Relaxed surfaces of CdAu2 (Cmcm)

Miller indices refer to the conventional cell with roughly a = 8.8 Å, b = 5.1 Å, c = 4.8 Å. A slab's termination, or an adsorbate's site, needn't be the most stable one. Unless it was free, the lattice is the bulk crystal's, which may come from another functional.

A (010) slab (12 Au and 6 Cd atoms), relaxed in RPBE with the first 6 atoms held:
18
Lattice="4.9987 0 0 0 8.9877 0 0 0 20.3389" pbc="T T F"
Au 1.25 1.5 9.788
Cd 1.25 4.494 9.824
Au 1.25 7.487 9.788
Cd 3.749 0 10.515
Au 3.749 2.993 10.551
Au 3.749 5.994 10.551
Cd 1.25 0 7.235
Au 1.25 3.018 7.246
Cd 3.749 4.494 7.201
Au 1.25 5.97 7.246
Au 3.749 1.546 7.806
Au 3.749 7.442 7.806
Au 1.25 2.948 12.533
Au 1.25 6.04 12.533
Cd 1.25 0 13.137
Au 3.749 1.476 13.093
Cd 3.749 4.494 13.104
Au 3.749 7.512 13.093

A (010) slab (12 Au and 6 Cd atoms), relaxed in RPBE with the first 9 atoms held:
18
Lattice="4.9987 0 0 0 8.9877 0 0 0 20.3389" pbc="T T F"
Cd 1.25 0 5.985
Au 1.25 3.018 5.996
Cd 3.749 4.494 5.951
Au 1.25 5.97 5.996
Au 3.749 1.546 6.556
Au 3.749 7.442 6.556
Au 1.25 1.5 8.538
Au 1.25 7.487 8.538
Cd 1.25 4.494 8.574
Cd 3.749 0 9.091
Au 3.749 3.051 9.085
Au 3.749 5.937 9.085
Au 1.25 2.985 11.341
Au 1.25 6.003 11.341
Cd 1.25 0 11.578
Au 3.749 1.486 11.656
Cd 3.749 4.494 11.717
Au 3.749 7.502 11.656

A (010) slab with O added as an adsorbate (12 Au, 6 Cd and 1 O atoms), relaxed in RPBE with the first 9 atoms held:
19
Lattice="4.9987 0 0 0 8.9877 0 0 0 20.3389" pbc="T T F"
Cd 1.25 0 5.985
Au 1.25 3.018 5.996
Cd 3.749 4.494 5.951
Au 1.25 5.97 5.996
Au 3.749 1.546 6.556
Au 3.749 7.442 6.556
Au 1.25 1.5 8.538
Au 1.25 7.487 8.538
Cd 1.25 4.494 8.574
Au 3.736 3.079 9.115
Au 3.725 5.982 9.228
Cd 3.725 8.967 9.162
Au 0.706 5.987 11.14
Au 0.864 2.924 11.216
Cd 0.851 0.079 11.727
Au 3.307 1.516 11.698
Au 3.395 7.73 11.892
Cd 3.417 4.309 11.95
O 2.288 6.026 12.622

A (010) slab (12 Au and 6 Cd atoms), relaxed in RPBE with the first 9 atoms held:
18
Lattice="4.9987 0 0 0 8.9877 0 0 0 20.3389" pbc="T T F"
Cd 1.25 0 5.985
Au 1.25 3.018 5.996
Cd 3.749 4.494 5.951
Au 1.25 5.97 5.996
Au 3.749 1.546 6.556
Au 3.749 7.442 6.556
Au 1.25 1.5 8.538
Au 1.25 7.487 8.538
Cd 1.25 4.494 8.574
Cd 3.728 -0.001 9.124
Au 3.756 3.04 9.127
Au 3.76 5.948 9.125
Au 0.756 2.976 11.405
Au 0.757 6.015 11.416
Au 3.23 1.477 11.682
Cd 3.222 4.497 11.735
Au 3.23 7.51 11.686
Cd 0.763 0.001 11.761

A (010) slab with O2H added as an adsorbate (12 Au, 6 Cd, 1 H and 2 O atoms), relaxed in RPBE with the first 9 atoms held:
21
Lattice="4.9987 0 0 0 8.9877 0 0 0 20.3389" pbc="T T F"
Cd 1.25 0 5.985
Au 1.25 3.018 5.996
Cd 3.749 4.494 5.951
Au 1.25 5.97 5.996
Au 3.749 1.546 6.556
Au 3.749 7.442 6.556
Au 1.25 1.5 8.538
Au 1.25 7.487 8.538
Cd 1.25 4.494 8.574
Au 3.747 3.068 9.157
Cd 3.752 8.971 9.174
Au 3.742 5.954 9.356
Au 1.24 6.053 11.055
Au 1.279 3.034 11.296
Cd 1.262 0.074 11.662
Au 3.773 1.542 11.724
Au 3.759 7.686 11.825
Cd 3.796 4.397 12.007
O 3.482 6.028 13.504
O 4.502 6.017 14.583
H 3.933 6.299 15.324
